Relaxed surfaces of YScNaLiS3Se (R3m)

Miller indices refer to the conventional cell with roughly a = 3.9 Å, c = 38.4 Å. A slab's termination, or an adsorbate's site, needn't be the most stable one. Unless it was free, the lattice is the bulk crystal's, which may come from another functional.

A (0001) slab (2 Li, 2 Na, 6 S, 2 Sc, 2 Se and 2 Y atoms), relaxed in r2SCAN with the first 6 atoms held:
16
Lattice="3.8762 0 0 0 6.7138 0 0 0 28.1941" pbc="T T F"
Se 0 0 12.142
Se 1.938 3.357 12.142
Na 1.938 1.119 14.082
Na 0 4.476 14.082
S 0 2.238 15.899
S 1.938 5.595 15.899
Li 0 6.672 8.288
S 1.938 1.074 9.182
S 0 4.505 9.252
Sc 0 2.283 10.578
Sc 1.938 5.565 10.625
Y 1.938 3.38 17.423
Y 0 6.684 17.478
S 0 4.446 18.977
S 1.938 1.162 19.051
Li 0 2.294 19.942

A (11-20) slab (6 Li, 6 Na, 18 S, 6 Sc, 6 Se and 6 Y atoms), relaxed in r2SCAN:
48
Lattice="6.7138 0 0 2.2379 12.8941 0 0 0 24.9905" pbc="T T F"
Se 2.386 7.402 7.463
S 4.327 11.412 7.464
S 4.525 1.509 7.634
Na 6.631 9.441 7.584
Y 6.69 0.027 7.767
S 6.502 4.749 7.768
Sc 4.473 6.05 8.133
Li 2.601 2.936 8.201
Na 3.327 9.501 9.327
Li 5.609 3.056 9.361
Sc 1.107 6.068 9.422
Y 5.556 12.792 9.395
S 7.821 11.29 9.482
S 1.104 1.526 9.565
Se 5.65 7.708 9.67
S 3.311 4.636 9.765
S 4.433 1.471 11.504
S 6.708 4.707 11.525
Se 2.266 7.639 11.467
S 4.455 11.315 11.486
Na 6.731 9.553 11.602
Y 8.917 12.845 11.581
Sc 4.492 6.098 11.702
Li 2.273 3.097 11.751
Li 5.63 3.097 13.24
Sc 1.135 6.098 13.288
Na 3.374 9.553 13.388
Y 5.56 12.845 13.41
S 1.076 1.471 13.486
S 3.352 4.707 13.465
Se 5.623 7.639 13.524
S 7.811 11.315 13.505
S 6.668 4.636 15.226
Se 2.293 7.708 15.32
S 4.461 1.526 15.425
S 4.464 11.29 15.509
Li 2.252 3.056 15.629
Sc 4.464 6.068 15.568
Y 8.913 12.792 15.596
Na 6.684 9.501 15.664
Li 5.958 2.936 16.789
Sc 1.116 6.05 16.858
Y 3.333 0.027 17.224
S 3.145 4.749 17.223
S 1.168 1.509 17.357
Na 3.274 9.441 17.407
Se 5.743 7.402 17.527
S 7.684 11.412 17.526

A (0001) slab (1 Li, 1 Na, 3 S, 1 Sc, 1 Se and 1 Y atoms), relaxed in r2SCAN with the first 3 atoms held:
8
Lattice="3.8762 0 0 -1.9381 3.3569 0 0 0 26.2549" pbc="T T F"
Y 0 2.238 11.019
S 0 0 12.575
Li 1.938 1.119 14.113
Na 0 0 7.766
S 1.938 1.119 9.375
S 0 2.238 15.458
Sc 0 0 16.94
Se 1.938 1.119 18.393

A (0 1 -1 11) slab (10 Li, 10 Na, 30 S, 10 Sc, 10 Se and 10 Y atoms), relaxed in r2SCAN with the first 30 atoms held:
80
Lattice="7.7524 0 0 1.9381 17.8258 0 0 0 27.4408" pbc="T T F"
S 1.938 10.565 11.727
S 5.814 10.565 11.727
Y 3.876 12.461 11.989
Y 7.752 12.461 11.989
S 1.938 14.358 12.254
S 5.814 14.358 12.254
Li 3.876 16.243 12.506
Li 7.752 16.243 12.506
S 3.876 0.329 12.784
S 7.752 0.329 12.784
Sc 1.938 2.097 12.925
Sc 5.814 2.097 12.925
Se 3.876 3.985 13.18
Se 7.752 3.985 13.18
Na 1.938 6.16 13.71
Na 5.814 6.16 13.71
S 3.876 8.248 14.155
S 7.752 8.248 14.155
Y 1.938 10.143 14.417
Y 5.814 10.143 14.417
S 3.876 12.04 14.682
S 7.752 12.04 14.682
Li 1.938 13.925 14.935
Li 5.814 13.925 14.935
S 3.876 15.837 15.212
S 7.752 15.837 15.212
Sc 1.938 17.605 15.353
Sc 5.814 17.605 15.353
Se 1.938 1.667 15.608
Se 5.814 1.667 15.608
Li 5.814 3.56 8.038
S 3.926 5.021 8.025
S 7.703 5.021 8.025
Se 3.855 8.588 8.215
Se 7.774 8.588 8.215
Sc 1.938 6.736 8.342
Sc 5.814 6.796 8.4
Na 1.939 10.788 8.785
Na 5.813 10.78 8.79
S 3.876 12.982 9.268
S 7.753 12.98 9.268
Y 1.935 14.867 9.66
Y 5.817 14.867 9.659
S 3.876 16.68 9.743
S 7.752 16.689 9.738
Li 3.829 0.5 10.259
Li 7.799 0.5 10.259
S 5.814 2.593 10.311
S 1.938 2.573 10.398
Sc 3.844 4.338 10.498
Sc 7.784 4.338 10.498
Se 1.938 6.262 10.868
Se 5.814 6.258 10.91
Na 3.879 8.492 11.225
Na 7.75 8.492 11.225
Na 3.879 3.807 16.201
Na 7.749 3.807 16.201
S 1.938 5.916 16.535
S 5.814 5.908 16.584
Y 3.901 7.836 16.902
Y 7.727 7.837 16.902
S 5.814 9.759 17.089
S 1.938 9.724 17.198
Li 3.953 11.856 17.185
Li 7.674 11.856 17.185
S 1.938 13.605 17.593
S 5.814 13.613 17.593
Sc 3.869 15.271 17.6
Sc 7.759 15.271 17.599
Se 1.938 17.114 18.086
Se 5.815 17.109 18.085
Na 1.94 1.486 18.635
Na 5.812 1.483 18.639
S 3.9 3.489 19.117
S 7.728 3.489 19.116
Y 1.938 5.27 19.104
Y 5.814 5.341 19.174
S 3.824 7.192 19.549
S 7.804 7.192 19.549
Li 1.938 8.661 19.501

A (01-18) slab (4 Li, 4 Na, 12 S, 4 Sc, 4 Se and 4 Y atoms), relaxed in r2SCAN with the first 16 atoms held:
32
Lattice="3.8762 0 0 0 15.6969 0 0 0 23.8767" pbc="T T F"
Sc 0 7.886 10.448
Se 1.938 9.79 10.407
S 1.938 2.284 10.645
Li 0 4.185 10.603
S 1.938 6.117 10.582
Na 0 12.021 10.594
Y 0 0.368 10.677
S 1.938 14.152 10.712
Sc 1.938 5.971 13.205
Se 0 7.875 13.165
S 0 4.202 13.339
S 0 0.369 13.403
Li 1.938 2.271 13.361
Na 1.938 10.107 13.352
Y 1.938 14.151 13.435
S 0 12.238 13.469
Se 0 11.602 7.466
S 0 4.198 7.814
Sc 1.938 9.82 7.85
Na 1.938 13.893 7.759
S 0 0.457 7.914
S 0 8.019 7.875
Y 1.938 2.396 8.002
Li 1.938 5.956 8.035
Sc 0 4.011 15.787
Li 0 0.513 15.932
S 1.938 2.371 16.031
Se 1.938 5.921 15.975
Y 0 12.128 16.118
Na 0 8.226 16.174
S 1.938 14.084 16.163
S 1.938 10.325 16.355
